Relaxed surfaces of CoPt2 (P-3m1)

Miller indices refer to the conventional cell with roughly a = 2.7 Å, c = 6.6 Å. A slab's termination, or an adsorbate's site, needn't be the most stable one. Unless it was free, the lattice is the bulk crystal's, which may come from another functional.

A (10-10) slab (20 Co and 40 Pt atoms), relaxed in r2SCAN:
60
Lattice="5.4297 0 0 0 13.3095 0 0 0 25.9756" pbc="T T F"
Co 2.73 0.218 7.597
Co 0.016 6.873 7.597
Pt 4.1 2.271 7.947
Pt 1.385 8.926 7.947
Pt 1.357 2.271 7.954
Pt 4.071 8.925 7.954
Pt 0.013 4.628 8.593
Pt 2.728 4.598 8.635
Pt 0.013 11.253 8.635
Pt 2.728 11.283 8.593
Co 4.201 0.036 9.444
Co 1.486 6.691 9.444
Co 1.269 0.04 9.45
Co 3.983 6.695 9.45
Pt 0.005 2.143 10.299
Pt 2.723 2.092 10.283
Pt 0.008 8.747 10.283
Pt 2.72 8.798 10.299
Pt 1.364 4.596 11.01
Pt 4.075 4.601 11.004
Pt 1.361 11.256 11.004
Pt 4.079 11.25 11.01
Co 2.706 0.013 11.8
Co 5.429 0.01 11.823
Co 2.714 6.664 11.823
Co 5.421 6.668 11.8
Pt 1.358 2.09 12.624
Pt 4.069 2.095 12.615
Pt 1.354 8.75 12.615
Pt 4.073 8.745 12.624
Pt 2.719 4.56 13.36
Pt 5.429 4.564 13.352
Pt 0.004 11.214 13.36
Pt 2.714 11.219 13.352
Co 1.358 6.645 14.152
Co 4.081 6.642 14.175
Co 1.366 13.296 14.175
Co 4.073 13.3 14.152
Pt 2.712 2.054 14.972
Pt 5.423 2.059 14.966
Pt 2.708 8.714 14.966
Pt 5.426 8.708 14.972
Pt 1.353 4.512 15.676
Pt 4.064 4.562 15.693
Pt 1.349 11.217 15.693
Pt 4.068 11.166 15.676
Co 0.089 6.615 16.526
Co 2.586 6.619 16.531
Co 2.804 13.27 16.526
Co 5.301 13.274 16.531
Pt 4.059 2.057 17.34
Pt 1.344 8.711 17.34
Pt 1.344 2.026 17.382
Pt 4.059 8.681 17.382
Pt 0.001 4.384 18.022
Pt 2.687 4.384 18.029
Pt 2.716 11.039 18.022
Pt 5.402 11.038 18.029
Co 4.057 6.437 18.379
Co 1.342 13.092 18.379

A (10-12) slab (12 Co and 24 Pt atoms), relaxed in r2SCAN:
36
Lattice="2.7148 0 0 0 16.2969 0 0 0 23.9668" pbc="T T F"
Pt 1.357 1.256 7.186
Pt 1.357 4.247 7.244
Pt 1.357 9.404 7.186
Pt 1.357 12.396 7.244
Co 1.357 6.734 7.35
Co 1.357 14.883 7.35
Pt 0 2.827 9.124
Co 0 5.41 9.12
Pt 0 8.053 9.078
Pt 0 10.976 9.124
Co 0 13.559 9.12
Pt 0 16.202 9.078
Co 1.357 4.078 10.999
Pt 1.357 6.677 10.973
Co 1.357 12.227 10.999
Pt 1.357 14.825 10.973
Pt 1.357 1.495 11.092
Pt 1.357 9.644 11.092
Pt 0 5.304 12.875
Pt 0 13.453 12.875
Pt 0 0.123 12.994
Co 0 2.721 12.968
Pt 0 8.271 12.994
Co 0 10.87 12.968
Co 1.357 1.389 14.847
Pt 1.357 3.972 14.843
Co 1.357 9.538 14.847
Pt 1.357 12.12 14.843
Pt 1.357 6.895 14.889
Pt 1.357 15.043 14.889
Co 0 0.065 16.617
Co 0 8.214 16.617
Pt 0 2.552 16.723
Pt 0 10.701 16.723
Pt 0 5.544 16.78
Pt 0 13.692 16.78

A (10-11) slab (10 Co and 20 Pt atoms), relaxed in r2SCAN with the first 10 atoms held:
30
Lattice="2.7148 0 0 0 14.1158 0 0 0 24.5231" pbc="T T F"
Pt 1.357 0.145 10.763
Pt 0 7.203 10.763
Co 0 4.708 11.544
Co 1.357 11.766 11.544
Pt 0 2.214 12.325
Pt 1.357 9.272 12.325
Pt 1.357 6.419 12.979
Pt 0 13.477 12.979
Co 1.357 3.925 13.761
Co 0 10.983 13.761
Co 0 6.236 7.508
Co 1.357 13.294 7.508
Pt 0 3.805 7.897
Pt 1.357 10.863 7.897
Pt 0 1.05 8.485
Pt 1.357 8.108 8.485
Co 1.357 5.456 9.403
Co 0 12.514 9.403
Pt 1.357 2.961 10.099
Pt 0 10.019 10.099
Pt 1.357 1.471 14.551
Pt 0 8.529 14.551
Pt 0 5.592 15.172
Pt 1.357 12.65 15.172
Co 0 3.066 16.132
Co 1.357 10.124 16.132
Pt 0 0.542 16.677
Pt 1.357 7.6 16.677
Pt 1.357 4.833 17.372
Pt 0 11.891 17.372
